Relaxed structures from a DFT study of an adlayer of CH3O on Co/Si-terminated CoSi(100)

They can include metastable forms and reference structures, such as a clean host or a free molecule. Learned potentials proposed many of the starting structures, and made any amorphous part.

A slab (CCo48H3OSi48), relaxed in rev-vdW-DF2 with the first 48 atoms held:
101
Lattice="12.4992 0 0 -3.1248 9.3744 0 0 0 25" pbc="T T F"
Co 0 2.219 6
Co 6.25 2.219 6
Co 3.125 5.344 6
Co 9.374 5.344 6
Co 0 8.469 6
Co 6.25 8.469 6
Si 0.983 0 6.055
Si 7.232 0 6.055
Si 4.107 3.125 6.055
Si 10.357 3.125 6.055
Si 0.983 6.25 6.055
Si 7.232 6.25 6.055
Si 4.687 0.58 6.874
Si 10.937 0.58 6.874
Co 2.468 1.562 6.929
Co 8.718 1.562 6.929
Si 1.562 3.704 6.874
Si 7.812 3.704 6.874
Co -0.657 4.687 6.929
Co 5.593 4.687 6.929
Si -1.562 6.829 6.874
Si 4.687 6.829 6.874
Co 2.468 7.812 6.929
Co 8.718 7.812 6.929
Co 4.687 2.468 8.21
Co 10.937 2.468 8.21
Co 1.562 5.593 8.21
Co 7.812 5.593 8.21
Co -1.562 8.718 8.21
Co 4.687 8.718 8.21
Si 0.58 1.562 8.264
Si 6.829 1.562 8.264
Si 3.704 4.687 8.264
Si 9.954 4.687 8.264
Si 0.58 7.812 8.264
Si 6.829 7.812 8.264
Co 5.344 0 9.139
Co 11.594 0 9.139
Si 3.125 0.983 9.084
Si 9.374 0.983 9.084
Co 2.219 3.125 9.139
Co 8.469 3.125 9.139
Si 0 4.107 9.084
Si 6.25 4.107 9.084
Co -0.906 6.25 9.139
Co 5.344 6.25 9.139
Si 3.125 7.232 9.084
Si 9.374 7.232 9.084
Co 0.015 2.216 10.419
Co 6.257 2.217 10.423
Co 3.136 5.346 10.428
Co 9.385 5.334 10.426
Co 0.013 8.463 10.426
Co 6.27 8.474 10.43
Si 4.104 3.132 10.489
Si 10.353 3.116 10.494
Si 0.983 6.25 10.496
Si 7.234 6.244 10.488
Si -2.139 9.371 10.492
Si 4.117 9.373 10.489
Si 4.685 0.57 11.299
Si 10.965 0.566 11.291
Co 2.483 1.535 11.309
Si 1.568 3.696 11.301
Si 7.817 3.695 11.32
Co -0.643 4.654 11.311
Co 5.605 4.674 11.31
Si -1.553 6.813 11.301
Si 4.694 6.83 11.309
Co 2.487 7.791 11.312
Co 8.739 7.776 11.306
Co 8.742 1.54 11.364
Co 4.719 2.504 12.602
Co 10.971 2.47 12.602
Co 1.607 5.613 12.615
Co 7.849 5.619 12.61
Co -1.509 8.73 12.607
Co 4.746 8.751 12.612
Si 6.816 1.56 12.725
Si 0.61 1.548 12.845
Si 9.965 4.65 12.825
Si 3.734 4.683 12.849
Si 0.615 7.793 12.851
Si 6.865 7.797 12.85
Co 2.214 3.074 13.401
Co -0.917 6.183 13.403
Co 5.329 6.218 13.425
Co 2.214 9.338 13.408
Co 8.495 9.311 13.387
Si 3.224 0.949 13.473
Si 9.525 0.879 13.537
Co 8.392 3.122 13.498
Si 0.093 4.054 13.463
Si 6.311 4.102 13.491
Si 3.219 7.218 13.478
Si 9.475 7.18 13.462
O 8.894 1.69 14.942
H 7.091 0.768 15.503
C 8.02 1.166 15.954
H 8.534 0.357 16.494
H 7.777 1.987 16.64

A slab (CCo48H3OSi48), relaxed in rev-vdW-DF2 with the first 48 atoms held:
101
Lattice="12.4992 0 0 -3.1248 9.3744 0 0 0 25" pbc="T T F"
Co 0 2.219 6
Co 6.25 2.219 6
Co 3.125 5.344 6
Co 9.374 5.344 6
Co 0 8.469 6
Co 6.25 8.469 6
Si 0.983 0 6.055
Si 7.232 0 6.055
Si 4.107 3.125 6.055
Si 10.357 3.125 6.055
Si 0.983 6.25 6.055
Si 7.232 6.25 6.055
Si 4.687 0.58 6.874
Si 10.937 0.58 6.874
Co 2.468 1.562 6.929
Co 8.718 1.562 6.929
Si 1.562 3.704 6.874
Si 7.812 3.704 6.874
Co -0.657 4.687 6.929
Co 5.593 4.687 6.929
Si -1.562 6.829 6.874
Si 4.687 6.829 6.874
Co 2.468 7.812 6.929
Co 8.718 7.812 6.929
Co 4.687 2.468 8.21
Co 10.937 2.468 8.21
Co 1.562 5.593 8.21
Co 7.812 5.593 8.21
Co -1.562 8.718 8.21
Co 4.687 8.718 8.21
Si 0.58 1.562 8.264
Si 6.829 1.562 8.264
Si 3.704 4.687 8.264
Si 9.954 4.687 8.264
Si 0.58 7.812 8.264
Si 6.829 7.812 8.264
Co 5.344 0 9.139
Co 11.594 0 9.139
Si 3.125 0.983 9.084
Si 9.374 0.983 9.084
Co 2.219 3.125 9.139
Co 8.469 3.125 9.139
Si 0 4.107 9.084
Si 6.25 4.107 9.084
Co -0.906 6.25 9.139
Co 5.344 6.25 9.139
Si 3.125 7.232 9.084
Si 9.374 7.232 9.084
Co 0.012 2.214 10.426
Co 6.268 2.224 10.43
Co 3.133 5.341 10.425
Co 9.391 5.342 10.417
Co 0.012 8.471 10.428
Co 6.26 8.459 10.425
Si 0.983 0 10.495
Si 4.116 3.125 10.492
Si 10.36 3.122 10.491
Si 7.229 6.242 10.494
Si 0.981 6.256 10.489
Si 4.109 9.369 10.489
Si 4.694 0.581 11.308
Si 10.945 0.564 11.301
Co 2.488 1.541 11.312
Co 8.738 1.526 11.305
Si 1.561 3.695 11.3
Si 7.839 3.691 11.289
Co -0.642 4.662 11.308
Si -1.557 6.821 11.302
Si 4.692 6.82 11.315
Co 2.48 7.798 11.309
Co 8.731 7.781 11.313
Co 5.616 4.663 11.368
Co 4.743 2.502 12.616
Co 10.987 2.482 12.606
Co 1.596 5.627 12.605
Co 7.855 5.596 12.596
Co -1.518 8.74 12.613
Co 4.727 8.744 12.61
Si 3.692 4.68 12.749
Si 0.611 1.543 12.843
Si 9.987 4.675 12.847
Si 0.61 7.807 12.847
Si 6.843 7.776 12.833
Si 6.867 1.546 12.854
Co 2.207 3.082 13.408
Co 8.495 3.065 13.385
Co -0.909 6.201 13.403
Co 2.206 9.341 13.421
Co 8.458 9.31 13.406
Si 9.475 0.933 13.463
Si 3.22 0.963 13.473
Si 6.402 4.003 13.529
Si 0.095 4.074 13.47
Co 5.272 6.248 13.479
Si 3.189 7.223 13.485
Si 9.468 7.182 13.465
O 5.694 4.755 14.93
H 7.423 5.569 15.811
C 6.468 5.099 16.097
H 6.663 4.187 16.68
H 5.871 5.802 16.692

A slab (CCo48H3OSi48), relaxed in rev-vdW-DF2 with the first 48 atoms held:
101
Lattice="12.4992 0 0 -3.1248 9.3744 0 0 0 25" pbc="T T F"
Co 0 2.219 6
Co 6.25 2.219 6
Co 3.125 5.344 6
Co 9.374 5.344 6
Co 0 8.469 6
Co 6.25 8.469 6
Si 0.983 0 6.055
Si 7.232 0 6.055
Si 4.107 3.125 6.055
Si 10.357 3.125 6.055
Si 0.983 6.25 6.055
Si 7.232 6.25 6.055
Si 4.687 0.58 6.874
Si 10.937 0.58 6.874
Co 2.468 1.562 6.929
Co 8.718 1.562 6.929
Si 1.562 3.704 6.874
Si 7.812 3.704 6.874
Co -0.657 4.687 6.929
Co 5.593 4.687 6.929
Si -1.562 6.829 6.874
Si 4.687 6.829 6.874
Co 2.468 7.812 6.929
Co 8.718 7.812 6.929
Co 4.687 2.468 8.21
Co 10.937 2.468 8.21
Co 1.562 5.593 8.21
Co 7.812 5.593 8.21
Co -1.562 8.718 8.21
Co 4.687 8.718 8.21
Si 0.58 1.562 8.264
Si 6.829 1.562 8.264
Si 3.704 4.687 8.264
Si 9.954 4.687 8.264
Si 0.58 7.812 8.264
Si 6.829 7.812 8.264
Co 5.344 0 9.139
Co 11.594 0 9.139
Si 3.125 0.983 9.084
Si 9.374 0.983 9.084
Co 2.219 3.125 9.139
Co 8.469 3.125 9.139
Si 0 4.107 9.084
Si 6.25 4.107 9.084
Co -0.906 6.25 9.139
Co 5.344 6.25 9.139
Si 3.125 7.232 9.084
Si 9.374 7.232 9.084
Co 0.011 2.222 10.428
Co 6.26 2.209 10.426
Co 3.145 5.349 10.43
Co 9.387 5.339 10.426
Co 0.007 8.467 10.423
Co 6.265 8.465 10.419
Si 0.98 0.007 10.489
Si 4.109 3.119 10.488
Si 10.357 3.125 10.496
Si 0.992 6.248 10.489
Si 7.235 6.246 10.492
Si 4.104 9.365 10.494
Si 4.692 0.57 11.32
Si 10.942 0.571 11.301
Co 2.48 1.549 11.31
Co 8.731 1.53 11.311
Si 1.569 3.705 11.309
Si 7.821 3.688 11.301
Co -0.637 4.667 11.312
Co 5.614 4.651 11.306
Si -1.564 6.819 11.299
Si 4.715 6.816 11.291
Co 8.732 7.785 11.309
Co 2.492 7.789 11.364
Co 4.724 2.495 12.61
Co 10.981 2.489 12.615
Co 1.621 5.626 12.612
Co 7.865 5.605 12.607
Co 4.721 8.72 12.603
Co -1.531 8.754 12.601
Si 0.566 7.81 12.725
Si 6.84 1.525 12.825
Si 0.609 1.558 12.849
Si 6.859 7.797 12.845
Si 3.74 4.672 12.85
Si 9.99 4.668 12.851
Co 2.204 3.093 13.425
Co 8.458 3.058 13.404
Co -0.91 6.213 13.408
Co 5.37 6.186 13.387
Co 8.464 9.324 13.401
Si 9.467 0.929 13.463
Si 3.187 0.977 13.49
Si 0.094 4.093 13.477
Si 6.351 4.055 13.462
Si 3.274 7.129 13.537
Si 9.474 7.198 13.473
Co 2.142 9.371 13.498
O 2.642 7.939 14.942
H 0.821 7.051 15.499
C 1.764 7.413 15.95
H 2.261 6.577 16.465
H 1.551 8.223 16.659

A slab (CCo48H3OSi48), relaxed in rev-vdW-DF2 with the first 48 atoms held:
101
Lattice="12.4992 0 0 -3.1248 9.3744 0 0 0 25" pbc="T T F"
Co 0 2.219 6
Co 6.25 2.219 6
Co 3.125 5.344 6
Co 9.374 5.344 6
Co 0 8.469 6
Co 6.25 8.469 6
Si 0.983 0 6.055
Si 7.232 0 6.055
Si 4.107 3.125 6.055
Si 10.357 3.125 6.055
Si 0.983 6.25 6.055
Si 7.232 6.25 6.055
Si 4.687 0.58 6.874
Si 10.937 0.58 6.874
Co 2.468 1.562 6.929
Co 8.718 1.562 6.929
Si 1.562 3.704 6.874
Si 7.812 3.704 6.874
Co -0.657 4.687 6.929
Co 5.593 4.687 6.929
Si -1.562 6.829 6.874
Si 4.687 6.829 6.874
Co 2.468 7.812 6.929
Co 8.718 7.812 6.929
Co 4.687 2.468 8.21
Co 10.937 2.468 8.21
Co 1.562 5.593 8.21
Co 7.812 5.593 8.21
Co -1.562 8.718 8.21
Co 4.687 8.718 8.21
Si 0.58 1.562 8.264
Si 6.829 1.562 8.264
Si 3.704 4.687 8.264
Si 9.954 4.687 8.264
Si 0.58 7.812 8.264
Si 6.829 7.812 8.264
Co 5.344 0 9.139
Co 11.594 0 9.139
Si 3.125 0.983 9.084
Si 9.374 0.983 9.084
Co 2.219 3.125 9.139
Co 8.469 3.125 9.139
Si 0 4.107 9.084
Si 6.25 4.107 9.084
Co -0.906 6.25 9.139
Co 5.344 6.25 9.139
Si 3.125 7.232 9.084
Si 9.374 7.232 9.084
Co 0.016 2.219 10.419
Co 6.26 2.217 10.427
Co 3.14 5.341 10.428
Co 9.387 5.343 10.42
Co 0.011 8.462 10.425
Co 6.259 8.468 10.427
Si 7.23 0 10.495
Si 4.109 3.125 10.497
Si 10.363 3.119 10.483
Si 0.985 6.248 10.486
Si 7.234 6.25 10.501
Si -2.142 9.367 10.484
Si 4.689 0.568 11.303
Si 10.941 0.573 11.298
Co 2.478 1.535 11.304
Co 8.73 1.541 11.309
Si 1.57 3.696 11.304
Si 7.815 3.704 11.303
Co -0.632 4.669 11.314
Co 5.622 4.664 11.315
Si -1.559 6.802 11.338
Si 4.694 6.822 11.306
Co 2.48 7.783 11.313
Co 8.722 7.792 11.307
Co 4.732 2.485 12.613
Co 10.987 2.481 12.602
Co 1.607 5.617 12.61
Co 7.895 5.646 12.636
Co -1.543 8.716 12.588
Co 4.73 8.742 12.614
Si 9.988 4.644 12.743
Si 3.738 4.673 12.839
Si 0.582 7.772 12.832
Si 0.619 1.544 12.853
Si 6.857 1.546 12.85
Si 6.858 7.81 12.863
Co 2.221 3.073 13.399
Co 8.462 3.086 13.408
Co 5.341 6.2 13.41
Co 2.196 9.316 13.404
Co 8.458 9.347 13.408
Si 3.201 0.93 13.463
Si 9.463 0.956 13.471
Si 0.108 4.051 13.494
Si 6.359 4.083 13.473
Co -0.895 6.124 13.503
Si 3.221 7.194 13.47
Si 9.418 7.255 13.57
O -2.185 6.703 14.987
H 9.36 4.916 15.561
C 9.827 5.812 16.009
H -1.814 5.513 16.625
H 9.085 6.345 16.621

A slab (CCo48H3OSi48), relaxed in rev-vdW-DF2 with the first 48 atoms held:
101
Lattice="12.4992 0 0 -3.1248 9.3744 0 0 0 25" pbc="T T F"
Co 0 2.219 6
Co 6.25 2.219 6
Co 3.125 5.344 6
Co 9.374 5.344 6
Co 0 8.469 6
Co 6.25 8.469 6
Si 0.983 0 6.055
Si 7.232 0 6.055
Si 4.107 3.125 6.055
Si 10.357 3.125 6.055
Si 0.983 6.25 6.055
Si 7.232 6.25 6.055
Si 4.687 0.58 6.874
Si 10.937 0.58 6.874
Co 2.468 1.562 6.929
Co 8.718 1.562 6.929
Si 1.562 3.704 6.874
Si 7.812 3.704 6.874
Co -0.657 4.687 6.929
Co 5.593 4.687 6.929
Si -1.562 6.829 6.874
Si 4.687 6.829 6.874
Co 2.468 7.812 6.929
Co 8.718 7.812 6.929
Co 4.687 2.468 8.21
Co 10.937 2.468 8.21
Co 1.562 5.593 8.21
Co 7.812 5.593 8.21
Co -1.562 8.718 8.21
Co 4.687 8.718 8.21
Si 0.58 1.562 8.264
Si 6.829 1.562 8.264
Si 3.704 4.687 8.264
Si 9.954 4.687 8.264
Si 0.58 7.812 8.264
Si 6.829 7.812 8.264
Co 5.344 0 9.139
Co 11.594 0 9.139
Si 3.125 0.983 9.084
Si 9.374 0.983 9.084
Co 2.219 3.125 9.139
Co 8.469 3.125 9.139
Si 0 4.107 9.084
Si 6.25 4.107 9.084
Co -0.906 6.25 9.139
Co 5.344 6.25 9.139
Si 3.125 7.232 9.084
Si 9.374 7.232 9.084
Co 0.012 2.217 10.428
Co 6.264 2.221 10.42
Co 3.138 5.341 10.42
Co 9.389 5.343 10.428
Co 0.01 8.467 10.428
Co 6.261 8.463 10.426
Si 0.981 -0.001 10.495
Si 4.112 3.122 10.486
Si 10.359 3.126 10.495
Si 0.985 6.249 10.501
Si 7.234 6.249 10.486
Si 4.108 9.37 10.481
Si 4.693 0.573 11.297
Si 10.939 0.568 11.303
Co 2.482 1.541 11.31
Co 8.729 1.538 11.302
Si 1.568 3.704 11.303
Si 7.82 3.697 11.304
Co -0.628 4.665 11.313
Co 5.615 4.668 11.318
Si -1.555 6.822 11.306
Si 4.69 6.802 11.336
Co 2.474 7.79 11.307
Co 8.729 7.783 11.315
Co 4.738 2.482 12.604
Co 10.982 2.487 12.612
Co 1.646 5.643 12.639
Co 7.854 5.617 12.611
Co -1.519 8.742 12.614
Co 4.708 8.723 12.58
Si 0.605 1.544 12.845
Si 3.735 4.649 12.768
Si 9.988 4.675 12.838
Si 6.832 7.772 12.836
Si 6.87 1.543 12.855
Si 0.609 7.808 12.865
Co 2.21 3.079 13.407
Co 8.472 3.074 13.398
Co -0.909 6.2 13.411
Co 2.214 9.342 13.405
Co 8.447 9.317 13.405
Si 9.451 0.932 13.461
Si 3.217 0.95 13.468
Si 6.36 4.049 13.493
Si 0.107 4.082 13.47
Co 5.357 6.127 13.493
Si 9.47 7.195 13.472
Si 3.172 7.242 13.564
O 4.021 6.638 14.988
H 4.906 8.417 15.688
C 4.442 7.494 16.071
H 5.171 6.931 16.668
H 3.565 7.745 16.686

A slab (C3Co48H9O3Si48), relaxed in rev-vdW-DF2 with the first 48 atoms held:
111
Lattice="12.4992 0 0 -3.1248 9.3744 0 0 0 25" pbc="T T F"
Co 0 2.219 6
Co 6.25 2.219 6
Co 3.125 5.344 6
Co 9.374 5.344 6
Co 0 8.469 6
Co 6.25 8.469 6
Si 0.983 0 6.055
Si 7.232 0 6.055
Si 4.107 3.125 6.055
Si 10.357 3.125 6.055
Si 0.983 6.25 6.055
Si 7.232 6.25 6.055
Si 4.687 0.58 6.874
Si 10.937 0.58 6.874
Co 2.468 1.562 6.929
Co 8.718 1.562 6.929
Si 1.562 3.704 6.874
Si 7.812 3.704 6.874
Co -0.657 4.687 6.929
Co 5.593 4.687 6.929
Si -1.562 6.829 6.874
Si 4.687 6.829 6.874
Co 2.468 7.812 6.929
Co 8.718 7.812 6.929
Co 4.687 2.468 8.21
Co 10.937 2.468 8.21
Co 1.562 5.593 8.21
Co 7.812 5.593 8.21
Co -1.562 8.718 8.21
Co 4.687 8.718 8.21
Si 0.58 1.562 8.264
Si 6.829 1.562 8.264
Si 3.704 4.687 8.264
Si 9.954 4.687 8.264
Si 0.58 7.812 8.264
Si 6.829 7.812 8.264
Co 5.344 0 9.139
Co 11.594 0 9.139
Si 3.125 0.983 9.084
Si 9.374 0.983 9.084
Co 2.219 3.125 9.139
Co 8.469 3.125 9.139
Si 0 4.107 9.084
Si 6.25 4.107 9.084
Co -0.906 6.25 9.139
Co 5.344 6.25 9.139
Si 3.125 7.232 9.084
Si 9.374 7.232 9.084
Co 0.022 2.228 10.421
Co 6.258 2.209 10.423
Co 9.383 5.334 10.423
Co 3.147 5.353 10.421
Co 0.008 8.459 10.423
Co 6.272 8.478 10.421
Si 0.983 0.001 10.483
Si 4.108 3.126 10.483
Si 10.361 3.117 10.494
Si 0.987 6.242 10.494
Si 7.232 6.251 10.483
Si 4.112 9.367 10.494
Si 4.688 0.563 11.313
Si 10.961 0.572 11.295
Co 2.482 1.536 11.302
Si 1.587 3.697 11.295
Si 7.813 3.688 11.313
Co 5.607 4.661 11.302
Si -1.561 6.813 11.313
Si 4.712 6.822 11.295
Co 8.732 7.786 11.302
Co 8.739 1.533 11.365
Co -0.635 4.658 11.365
Co 2.489 7.783 11.365
Co 4.716 2.506 12.595
Co 10.98 2.475 12.6
Co 1.606 5.6 12.599
Co 7.841 5.631 12.595
Co 4.731 8.725 12.599
Co -1.534 8.756 12.594
Si 6.806 1.538 12.734
Si 9.931 4.663 12.735
Si 0.556 7.788 12.734
Si 0.612 1.565 12.87
Si 3.737 4.69 12.87
Si 6.862 7.814 12.87
Co 2.241 3.076 13.395
Co 5.365 6.201 13.395
Co 8.49 9.325 13.395
Si 9.517 0.887 13.535
Si 3.199 0.955 13.47
Co 8.401 3.112 13.473
Si 0.143 4.012 13.535
Si 6.324 4.08 13.47
Co -0.973 6.237 13.473
Si 3.268 7.137 13.535
Si 9.449 7.205 13.47
Co 2.152 9.362 13.473
O 8.906 1.671 14.962
O -0.465 4.797 14.963
O 2.659 7.922 14.963
H 7.063 0.807 15.489
H 10.2 3.913 15.486
H 0.817 7.054 15.488
C 8.011 1.135 15.95
C -1.361 4.261 15.95
C 1.763 7.387 15.95
H 8.485 0.274 16.444
H 2.239 6.528 16.448
H -0.877 3.412 16.458
H 7.813 1.931 16.681
H -1.575 5.062 16.671
H 1.561 8.184 16.678

A slab (C3Co48H9O3Si48), relaxed in rev-vdW-DF2 with the first 48 atoms held:
111
Lattice="12.4992 0 0 -3.1248 9.3744 0 0 0 25" pbc="T T F"
Co 0 2.219 6
Co 6.25 2.219 6
Co 3.125 5.344 6
Co 9.374 5.344 6
Co 0 8.469 6
Co 6.25 8.469 6
Si 0.983 0 6.055
Si 7.232 0 6.055
Si 4.107 3.125 6.055
Si 10.357 3.125 6.055
Si 0.983 6.25 6.055
Si 7.232 6.25 6.055
Si 4.687 0.58 6.874
Si 10.937 0.58 6.874
Co 2.468 1.562 6.929
Co 8.718 1.562 6.929
Si 1.562 3.704 6.874
Si 7.812 3.704 6.874
Co -0.657 4.687 6.929
Co 5.593 4.687 6.929
Si -1.562 6.829 6.874
Si 4.687 6.829 6.874
Co 2.468 7.812 6.929
Co 8.718 7.812 6.929
Co 4.687 2.468 8.21
Co 10.937 2.468 8.21
Co 1.562 5.593 8.21
Co 7.812 5.593 8.21
Co -1.562 8.718 8.21
Co 4.687 8.718 8.21
Si 0.58 1.562 8.264
Si 6.829 1.562 8.264
Si 3.704 4.687 8.264
Si 9.954 4.687 8.264
Si 0.58 7.812 8.264
Si 6.829 7.812 8.264
Co 5.344 0 9.139
Co 11.594 0 9.139
Si 3.125 0.983 9.084
Si 9.374 0.983 9.084
Co 2.219 3.125 9.139
Co 8.469 3.125 9.139
Si 0 4.107 9.084
Si 6.25 4.107 9.084
Co -0.906 6.25 9.139
Co 5.344 6.25 9.139
Si 3.125 7.232 9.084
Si 9.374 7.232 9.084
Co 0.015 2.218 10.418
Co 6.264 2.216 10.427
Co 9.387 5.333 10.418
Co 3.139 5.353 10.427
Co 0.007 8.469 10.423
Co 6.268 8.466 10.422
Si 0.98 0.005 10.49
Si 4.115 3.125 10.481
Si 10.355 3.114 10.495
Si 7.231 6.233 10.49
Si 0.988 6.254 10.488
Si 4.111 9.36 10.489
Si 4.687 0.578 11.323
Si 10.958 0.556 11.291
Co 2.479 1.548 11.307
Si 1.559 3.702 11.301
Si 7.84 3.679 11.31
Co -0.645 4.658 11.306
Co 5.622 4.657 11.35
Si -1.565 6.814 11.293
Si 4.719 6.819 11.317
Co 8.731 7.769 11.303
Co 8.744 1.517 11.354
Co 2.488 7.796 11.36
Co 4.72 2.525 12.6
Co 10.978 2.459 12.595
Co 1.603 5.637 12.608
Co 7.843 5.597 12.6
Co -1.53 8.744 12.602
Co 4.718 8.736 12.6
Si 6.805 1.536 12.736
Si 3.698 4.691 12.734
Si 0.568 7.817 12.734
Si 9.972 4.652 12.838
Si 6.839 7.783 12.844
Si 0.61 1.555 12.858
Co 2.206 3.102 13.413
Co 8.453 3.075 13.44
Co -0.917 6.199 13.396
Si 9.467 7.165 13.449
Co 8.485 9.297 13.383
Co 5.271 0.003 13.493
Si 9.515 0.868 13.541
Si 3.196 0.991 13.482
Si 0.088 4.073 13.46
Co 5.321 6.213 13.464
Si 6.387 4.019 13.569
Si 3.257 7.167 13.564
O 8.938 1.655 14.976
O 5.766 4.802 14.998
O 2.602 7.949 14.983
H 7.074 0.852 15.517
H 3.924 3.93 15.504
H 0.765 7.054 15.479
C 8.042 1.139 15.968
C 4.862 4.282 15.976
C 1.696 7.415 15.957
H 8.489 0.252 16.443
H 5.332 3.436 16.501
H 2.175 6.574 16.482
H 7.888 1.929 16.716
H 4.64 5.089 16.688
H 1.457 8.219 16.666

A slab (C3Co48H9O3Si48), relaxed in rev-vdW-DF2 with the first 48 atoms held:
111
Lattice="12.4992 0 0 -3.1248 9.3744 0 0 0 25" pbc="T T F"
Co 0 2.219 6
Co 6.25 2.219 6
Co 3.125 5.344 6
Co 9.374 5.344 6
Co 0 8.469 6
Co 6.25 8.469 6
Si 0.983 0 6.055
Si 7.232 0 6.055
Si 4.107 3.125 6.055
Si 10.357 3.125 6.055
Si 0.983 6.25 6.055
Si 7.232 6.25 6.055
Si 4.687 0.58 6.874
Si 10.937 0.58 6.874
Co 2.468 1.562 6.929
Co 8.718 1.562 6.929
Si 1.562 3.704 6.874
Si 7.812 3.704 6.874
Co -0.657 4.687 6.929
Co 5.593 4.687 6.929
Si -1.562 6.829 6.874
Si 4.687 6.829 6.874
Co 2.468 7.812 6.929
Co 8.718 7.812 6.929
Co 4.687 2.468 8.21
Co 10.937 2.468 8.21
Co 1.562 5.593 8.21
Co 7.812 5.593 8.21
Co -1.562 8.718 8.21
Co 4.687 8.718 8.21
Si 0.58 1.562 8.264
Si 6.829 1.562 8.264
Si 3.704 4.687 8.264
Si 9.954 4.687 8.264
Si 0.58 7.812 8.264
Si 6.829 7.812 8.264
Co 5.344 0 9.139
Co 11.594 0 9.139
Si 3.125 0.983 9.084
Si 9.374 0.983 9.084
Co 2.219 3.125 9.139
Co 8.469 3.125 9.139
Si 0 4.107 9.084
Si 6.25 4.107 9.084
Co -0.906 6.25 9.139
Co 5.344 6.25 9.139
Si 3.125 7.232 9.084
Si 9.374 7.232 9.084
Co 0.011 2.213 10.426
Co 6.267 2.22 10.429
Co 3.137 5.346 10.425
Co 9.397 5.347 10.422
Co 0.011 8.47 10.418
Co 6.26 8.463 10.417
Si 4.117 3.117 10.487
Si 10.36 3.118 10.489
Si 7.239 6.239 10.489
Si 0.988 6.255 10.488
Si -2.15 9.373 10.492
Si 4.101 9.371 10.487
Si 4.694 0.577 11.322
Si 10.946 0.564 11.319
Co 2.478 1.543 11.308
Co 8.733 1.532 11.307
Si 1.564 3.698 11.3
Si 7.838 3.687 11.297
Co 5.625 4.649 11.348
Co -0.635 4.653 11.303
Si -1.547 6.813 11.287
Si 4.707 6.813 11.302
Co 2.483 7.792 11.361
Co 8.732 7.78 11.363
Co 4.731 2.507 12.61
Co 10.979 2.491 12.607
Co 1.608 5.633 12.606
Co 7.861 5.59 12.593
Co -1.547 8.728 12.593
Co 4.701 8.746 12.59
Si 3.705 4.681 12.74
Si 6.803 7.793 12.732
Si 0.598 1.537 12.843
Si 0.563 7.821 12.758
Si 6.842 1.543 12.854
Si 9.986 4.673 12.86
Co 2.206 3.086 13.411
Co 8.485 3.059 13.403
Co -0.887 6.192 13.38
Co 5.334 6.215 13.429
Si 9.443 0.939 13.472
Si 3.189 0.966 13.474
Si 6.397 4.021 13.547
Si 0.102 4.071 13.458
Si 9.512 7.123 13.533
Si 3.26 7.152 13.547
Co 2.147 9.373 13.478
Co 8.4 9.359 13.482
O 5.801 4.776 14.997
O 2.542 7.88 14.964
O 8.904 7.921 14.953
H 3.943 3.93 15.502
H 7.056 7.074 15.487
H 4.29 8.686 15.811
C 8.012 7.389 15.944
C 4.9 4.234 15.968
C 3.326 8.243 16.113
H 5.357 3.352 16.445
H 8.48 6.517 16.427
H 4.712 5.012 16.722
H 3.506 7.347 16.728
H 7.832 8.181 16.683
H 2.747 8.975 16.692

A slab (C3Co48H9O3Si48), relaxed in rev-vdW-DF2 with the first 48 atoms held:
111
Lattice="12.4992 0 0 -3.1248 9.3744 0 0 0 25" pbc="T T F"
Co 0 2.219 6
Co 6.25 2.219 6
Co 3.125 5.344 6
Co 9.374 5.344 6
Co 0 8.469 6
Co 6.25 8.469 6
Si 0.983 0 6.055
Si 7.232 0 6.055
Si 4.107 3.125 6.055
Si 10.357 3.125 6.055
Si 0.983 6.25 6.055
Si 7.232 6.25 6.055
Si 4.687 0.58 6.874
Si 10.937 0.58 6.874
Co 2.468 1.562 6.929
Co 8.718 1.562 6.929
Si 1.562 3.704 6.874
Si 7.812 3.704 6.874
Co -0.657 4.687 6.929
Co 5.593 4.687 6.929
Si -1.562 6.829 6.874
Si 4.687 6.829 6.874
Co 2.468 7.812 6.929
Co 8.718 7.812 6.929
Co 4.687 2.468 8.21
Co 10.937 2.468 8.21
Co 1.562 5.593 8.21
Co 7.812 5.593 8.21
Co -1.562 8.718 8.21
Co 4.687 8.718 8.21
Si 0.58 1.562 8.264
Si 6.829 1.562 8.264
Si 3.704 4.687 8.264
Si 9.954 4.687 8.264
Si 0.58 7.812 8.264
Si 6.829 7.812 8.264
Co 5.344 0 9.139
Co 11.594 0 9.139
Si 3.125 0.983 9.084
Si 9.374 0.983 9.084
Co 2.219 3.125 9.139
Co 8.469 3.125 9.139
Si 0 4.107 9.084
Si 6.25 4.107 9.084
Co -0.906 6.25 9.139
Co 5.344 6.25 9.139
Si 3.125 7.232 9.084
Si 9.374 7.232 9.084
Co 0.022 2.228 10.421
Co 6.258 2.209 10.423
Co 9.383 5.334 10.423
Co 3.147 5.353 10.421
Co 0.008 8.459 10.423
Co 6.272 8.478 10.421
Si 0.983 0.001 10.483
Si 4.108 3.126 10.483
Si 10.361 3.117 10.494
Si 0.987 6.242 10.494
Si 7.232 6.251 10.483
Si 4.111 9.367 10.494
Si 4.688 0.563 11.313
Si 10.961 0.572 11.295
Co 2.482 1.536 11.302
Si 1.587 3.697 11.295
Si 7.813 3.688 11.313
Co 5.607 4.661 11.302
Si -1.561 6.813 11.313
Si 4.712 6.822 11.295
Co 8.732 7.786 11.302
Co 8.739 1.533 11.365
Co -0.635 4.658 11.365
Co 2.489 7.783 11.365
Co 4.716 2.506 12.595
Co 10.98 2.475 12.599
Co 1.606 5.6 12.599
Co 7.841 5.631 12.595
Co 4.731 8.725 12.599
Co -1.534 8.756 12.595
Si 6.806 1.539 12.735
Si 9.931 4.663 12.735
Si 0.556 7.788 12.735
Si 0.612 1.565 12.87
Si 3.737 4.69 12.87
Si 6.862 7.814 12.87
Co 2.241 3.076 13.395
Co 5.365 6.201 13.395
Co 8.49 9.325 13.395
Si 9.517 0.887 13.534
Si 3.199 0.955 13.47
Co 8.402 3.112 13.473
Si 0.142 4.012 13.534
Si 6.324 4.08 13.47
Co -0.973 6.237 13.473
Si 3.267 7.137 13.534
Si 9.449 7.205 13.47
Co 2.152 9.362 13.473
O 8.907 1.671 14.963
O -0.468 4.796 14.962
O 2.658 7.921 14.962
H 7.057 0.821 15.489
H 10.181 3.947 15.488
H 0.805 7.076 15.489
C 8.01 1.135 15.949
C -1.365 4.259 15.948
C 1.761 7.384 15.949
H 8.477 0.263 16.432
H -0.899 3.386 16.43
H 2.225 6.509 16.427
H 7.824 1.925 16.688
H -1.55 5.049 16.689
H 1.579 8.173 16.692
